Relaxed point defects in GeSi (F-43m)

Each is one defect in a periodic cell, named by the atoms that it adds and removes. Nearby atoms may have rearranged, and its site needn't be the most stable one. Unless it was free, the lattice is the bulk crystal's, which may come from another functional.

S in place of one Ge atom (Ge63SSi64, charge +2), relaxed in r2SCAN:
128
Lattice="-11.0903 0 11.0903 0 11.0903 11.0903 -11.0903 11.0903 0" pbc="T T T"
Ge -2.771 2.77 0.036
Ge -5.543 5.543 0.009
Ge -8.315 8.313 0.043
Ge -2.771 0.032 2.772
Ge -5.549 2.774 2.778
Ge -0.036 2.77 2.772
Ge -8.307 5.53 2.782
Ge -2.778 5.547 2.779
Ge -11.046 8.31 2.778
Ge -5.536 8.304 2.783
Ge -8.314 11.043 2.776
Si -4.158 4.156 4.159
Si -6.928 6.924 4.162
Si -9.701 9.7 4.189
Si -12.474 12.474 4.183
Ge -5.545 0.006 5.545
Ge -8.311 2.775 5.54
Ge -11.079 5.542 5.547
Ge -5.543 5.536 5.546
Ge -0.009 5.543 5.544
Ge -13.86 8.319 5.549
Ge -2.781 8.304 5.537
Ge -5.544 11.076 5.545
Ge -2.777 2.774 5.551
Ge -8.306 8.303 5.555
Ge -11.089 11.087 5.563
Ge -8.318 13.861 5.55
Si -6.93 4.156 6.932
Si -9.705 6.934 6.937
Si -4.16 6.925 6.93
Si -12.478 9.701 6.939
Si -6.934 9.705 6.936
Si -15.245 12.474 6.935
Si -9.699 12.479 6.937
Si -12.473 15.243 6.934
Ge -8.319 0.033 8.319
Ge -11.052 2.772 8.317
Ge -5.539 2.774 8.313
Ge -13.862 5.549 8.319
Ge -8.31 5.547 8.312
Ge -2.78 5.531 8.31
Ge -16.632 8.319 8.32
Ge -11.087 8.317 8.321
Ge -5.552 8.304 8.309
Ge -0.041 8.314 8.317
Ge -2.774 11.045 8.314
Ge -13.86 11.09 8.32
Ge -8.318 11.086 8.32
Ge -11.09 13.857 8.32
Ge -5.55 13.861 8.318
Ge -8.319 16.63 8.32
Si -9.704 4.183 9.705
Si -12.479 6.938 9.702
Si -6.935 6.933 9.706
Si -15.242 9.701 9.702
Si -9.705 9.706 9.705
Si -4.186 9.702 9.702
Si -17.998 12.475 9.705
Si -12.475 12.476 9.705
Si -6.936 12.479 9.7
Si -15.247 15.243 9.707
Si -9.7 15.242 9.701
Si -12.477 17.992 9.703
Ge -2.774 8.313 11.049
S -11.089 0.019 11.087
Ge -8.318 2.771 11.054
Ge -5.546 5.543 11.082
Ge -11.09 5.56 11.09
Ge -13.86 8.317 11.093
Ge -8.319 8.317 11.088
Ge -16.619 11.087 11.091
Ge -11.09 11.088 11.09
Ge -5.561 11.088 11.09
Ge -13.861 13.858 11.09
Ge -8.318 13.858 11.091
Ge -11.089 16.615 11.091
Si -12.475 4.183 12.475
Si -15.244 6.933 12.475
Si -9.701 6.938 12.479
Si -17.992 9.7 12.479
Si -12.475 9.706 12.475
Si -6.938 9.701 12.478
Si -20.766 12.498 12.504
Si -15.244 12.479 12.481
Si -9.705 12.476 12.475
Si -4.181 12.474 12.475
Si -18.024 15.246 12.491
Si -12.479 15.242 12.48
Si -6.932 15.243 12.474
Si -15.245 18.026 12.49
Si -9.701 17.991 12.479
Si -12.506 20.754 12.51
Ge -8.319 5.549 13.861
Ge -11.092 8.318 13.86
Ge -5.549 8.319 13.861
Ge -13.86 11.086 13.861
Ge -8.319 11.091 13.861
Ge -16.63 13.861 13.862
Ge -11.089 13.858 13.861
Ge -13.861 16.63 13.861
Si -12.474 6.933 15.244
Si -15.244 9.705 15.245
Si -9.702 9.701 15.241
Si -18.025 12.492 15.246
Si -12.48 12.479 15.244
Si -6.934 12.474 15.246
Si -20.78 15.246 15.246
Si -9.706 15.243 15.247
Si -12.491 18.024 15.246
Si -15.245 20.782 15.246
Si -15.252 15.255 15.251
Si -18.02 18.023 15.251
Ge -8.32 8.319 16.632
Ge -11.09 11.088 16.619
Ge -13.862 13.862 16.629
Ge -16.636 16.638 16.635
Si -12.478 9.701 17.993
Si -15.246 12.493 18.024
Si -9.705 12.475 17.997
Si -12.491 15.247 18.024
Si -18.019 15.255 18.019
Si -20.781 18.026 18.026
Si -15.252 18.023 18.019
Si -18.026 20.783 18.026
Si -12.504 12.501 20.764
Si -15.247 15.247 20.779
Si -18.026 18.026 20.781
Si -20.767 20.762 20.769

S in place of one Ge atom (Ge63SSi64), relaxed in r2SCAN:
128
Lattice="-11.0903 0 11.0903 0 11.0903 11.0903 -11.0903 11.0903 0" pbc="T T T"
Ge -2.758 2.755 0.033
Ge -8.346 11.061 2.745
Ge -2.82 0.01 2.819
Ge -5.556 2.773 2.782
Ge -0.025 2.761 2.765
Ge -2.775 5.549 2.778
Ge -8.322 5.558 2.768
Ge -5.544 8.314 2.77
Si -4.161 4.16 4.159
Si -6.933 6.935 4.159
Si -9.717 9.696 4.161
Si -12.491 12.477 4.17
Ge -8.309 2.773 5.536
Ge -5.545 5.546 5.546
Ge -8.322 8.315 5.546
Ge -2.768 8.314 5.544
Ge -11.097 11.086 5.549
Ge -5.545 11.069 5.546
Ge -8.318 13.849 5.541
Ge -11.089 16.619 5.547
Ge -2.781 2.775 5.554
Si -6.931 4.16 6.931
Si -9.707 6.928 6.931
Si -4.158 6.936 6.932
Si -12.479 9.696 6.934
Si -6.938 9.698 6.938
Si -15.251 12.469 6.929
Si -9.708 12.475 6.933
Si -12.483 15.251 6.938
Ge -8.271 0.01 8.271
Ge -11.06 2.753 8.335
Ge -5.534 2.774 8.309
Ge -8.313 5.549 8.316
Ge -2.77 5.557 8.322
Ge -11.089 8.311 8.321
Ge -5.547 8.313 8.322
Ge -13.863 11.085 8.318
Ge -8.32 11.09 8.321
Ge -2.742 11.058 8.349
Ge -5.538 13.85 8.321
Ge -11.094 13.861 8.32
Ge -8.318 16.625 8.321
Si -9.698 4.169 9.7
Si -12.48 6.923 9.701
Si -6.928 6.926 9.711
Si -15.247 9.697 9.701
Si -9.703 9.701 9.705
Si -4.162 9.694 9.715
Si -18.009 12.477 9.69
Si -12.478 12.474 9.703
Si -6.931 12.475 9.708
Si -9.708 15.246 9.708
Si -15.243 15.25 9.699
Si -12.473 18.039 9.708
S -11.084 0.031 11.095
Ge -8.323 2.763 11.063
Ge -11.09 5.542 11.091
Ge -13.859 8.311 11.091
Ge -8.319 8.31 11.091
Ge -16.632 11.086 11.085
Ge -11.09 11.086 11.091
Ge -5.548 11.085 11.097
Ge -13.86 13.861 11.087
Ge -8.319 13.86 11.094
Ge -16.634 16.619 11.094
Ge -11.091 16.642 11.09
Ge -5.542 16.62 11.095
Ge -13.874 19.404 11.104
Si -12.48 4.169 12.484
Si -15.25 6.928 12.474
Si -9.701 6.923 12.48
Si -18.019 9.695 12.466
Si -12.477 9.701 12.478
Si -6.933 9.697 12.481
Si -20.795 12.515 12.47
Si -15.248 12.476 12.473
Si -9.703 12.474 12.479
Si -4.172 12.477 12.492
Si -18.031 15.228 12.476
Si -12.473 15.246 12.474
Si -6.938 15.249 12.483
Si -15.251 18.012 12.484
Si -9.711 18.04 12.472
Si -12.596 20.769 12.578
Ge -11.09 8.31 13.862
Ge -13.86 11.09 13.862
Ge -8.317 11.085 13.865
Ge -16.64 13.849 13.863
Ge -11.087 13.86 13.863
Ge -19.411 16.614 13.861
Ge -13.86 16.625 13.863
Ge -16.635 19.399 13.866
Ge -11.108 19.411 13.865
Si -15.243 9.698 15.244
Si -9.701 9.696 15.249
Si -18.037 12.465 15.234
Si -20.794 15.228 15.24
Si -15.248 15.239 15.25
Si -9.697 15.25 15.244
Si -18.023 18.006 15.248
Si -12.481 18.014 15.25
Si -12.471 6.926 15.254
Si -12.474 12.475 15.251
Si -6.928 12.466 15.254
Si -15.259 20.784 15.261
Ge -11.084 11.086 16.634
Ge -13.862 13.85 16.644
Ge -16.634 16.62 16.638
Ge -11.086 16.619 16.638
Ge -19.405 19.398 16.637
Ge -13.864 19.398 16.636
Ge -16.633 22.158 16.638
Si -12.465 9.694 18.019
Si -15.233 12.464 18.04
Si -9.689 12.477 18.01
Si -18.022 15.238 18.024
Si -12.473 15.225 18.036
Si -20.787 18.013 18.022
Si -15.246 18.008 18.025
Si -18.011 20.783 18.012
Ge -13.86 16.612 19.413
Ge -22.165 19.407 19.402
Ge -16.635 19.398 19.408
Si -20.687 20.771 20.683
Si -12.464 12.493 20.812
Si -15.236 15.225 20.799
Si -18.021 18.014 20.79
Ge -19.404 19.408 22.167

S in place of one Ge atom (Ge63SSi64, charge +1, atomic moments summing to 0.4 μB), relaxed in r2SCAN:
128
Lattice="-11.0903 0 11.0903 0 11.0903 11.0903 -11.0903 11.0903 0" pbc="T T T"
Ge -2.766 2.762 0.035
Ge -5.543 5.538 0.006
Ge -8.317 8.32 0.011
Ge -2.805 0.02 2.805
Ge -5.553 2.776 2.78
Ge -0.032 2.764 2.768
Ge -8.318 5.546 2.773
Ge -2.777 5.549 2.779
Ge -11.082 8.318 2.776
Ge -5.541 8.31 2.776
Ge -8.333 11.055 2.759
Si -4.16 4.16 4.16
Si -6.932 6.931 4.159
Si -9.711 9.699 4.174
Si -12.484 12.474 4.178
Ge -8.311 2.776 5.538
Ge -11.085 5.537 5.548
Ge -5.545 5.544 5.546
Ge -8.315 8.311 5.549
Ge -2.775 8.31 5.542
Ge -5.545 11.075 5.546
Ge -8.319 13.856 5.546
Ge -11.095 16.627 5.544
Ge -2.778 2.776 5.553
Ge -11.093 11.087 5.557
Si -6.931 4.16 6.931
Si -9.707 6.932 6.933
Si -4.159 6.931 6.932
Si -12.481 9.699 6.936
Si -6.936 9.702 6.937
Si -15.249 12.473 6.932
Si -9.704 12.477 6.936
Si -12.478 15.248 6.936
Ge -8.288 0.023 8.287
Ge -11.057 2.764 8.323
Ge -5.537 2.777 8.311
Ge -8.312 5.55 8.313
Ge -2.773 5.546 8.318
Ge -16.634 8.313 8.319
Ge -11.09 8.315 8.321
Ge -5.549 8.31 8.316
Ge -0.01 8.318 8.315
Ge -13.863 11.089 8.319
Ge -8.32 11.087 8.321
Ge -2.757 11.053 8.334
Ge -11.092 13.86 8.32
Ge -5.545 13.856 8.32
Ge -8.318 16.628 8.319
Si -9.701 4.178 9.702
Si -12.48 6.931 9.701
Si -6.933 6.931 9.708
Si -15.246 9.7 9.702
Si -9.706 9.703 9.706
Si -4.175 9.699 9.711
Si -18.002 12.477 9.696
Si -12.477 12.476 9.705
Si -6.935 12.477 9.704
Si -15.245 15.249 9.704
Si -9.704 15.246 9.704
Si -12.474 18.02 9.708
S -11.083 0.029 11.087
Ge -8.319 2.768 11.057
Ge -11.091 5.552 11.091
Ge -13.861 8.315 11.091
Ge -8.32 8.315 11.09
Ge -2.78 8.315 11.081
Ge -16.626 11.089 11.089
Ge -11.09 11.089 11.091
Ge -5.557 11.087 11.094
Ge -13.862 13.86 11.09
Ge -8.319 13.859 11.093
Ge -16.637 16.627 11.087
Ge -11.091 16.629 11.091
Si -12.479 4.177 12.48
Si -15.247 6.932 12.475
Si -9.701 6.931 12.48
Si -18.007 9.699 12.472
Si -12.476 9.704 12.476
Si -6.936 9.699 12.481
Si -20.785 12.506 12.48
Si -15.246 12.478 12.478
Si -9.704 12.476 12.477
Si -4.179 12.475 12.485
Si -18.028 15.239 12.482
Si -12.478 15.246 12.478
Si -6.936 15.248 12.478
Si -15.25 18.018 12.486
Si -9.709 18.02 12.474
Si -12.566 20.765 12.558
Ge -11.091 8.315 13.861
Ge -13.861 11.087 13.861
Ge -8.319 11.089 13.863
Ge -16.637 13.857 13.862
Ge -11.089 13.859 13.862
Ge -19.41 16.626 13.862
Ge -13.863 16.628 13.863
Ge -16.638 19.403 13.864
Si -12.473 6.932 15.249
Si -15.245 9.702 15.246
Si -9.701 9.7 15.246
Si -18.032 12.478 15.24
Si -12.479 12.478 15.247
Si -6.932 12.472 15.25
Si -20.79 15.237 15.244
Si -9.704 15.248 15.245
Si -18.023 18.015 15.25
Si -12.486 18.019 15.249
Si -15.252 15.246 15.252
Si -15.259 20.782 15.259
Ge -11.089 11.088 16.625
Ge -13.862 13.857 16.638
Ge -16.636 16.629 16.636
Ge -19.409 19.403 16.635
Ge -13.863 19.403 16.638
Ge -16.636 22.175 16.638
Si -12.471 9.699 18.006
Si -15.24 12.478 18.033
Si -9.697 12.476 18.001
Si -18.02 15.246 18.021
Si -12.481 15.238 18.029
Si -20.786 18.019 18.024
Si -15.25 18.015 18.023
Si -18.015 20.782 18.015
Ge -13.862 16.626 19.411
Si -20.716 20.773 20.713
Si -12.476 12.495 20.793
Si -15.242 15.237 20.791
Si -18.024 18.02 20.787
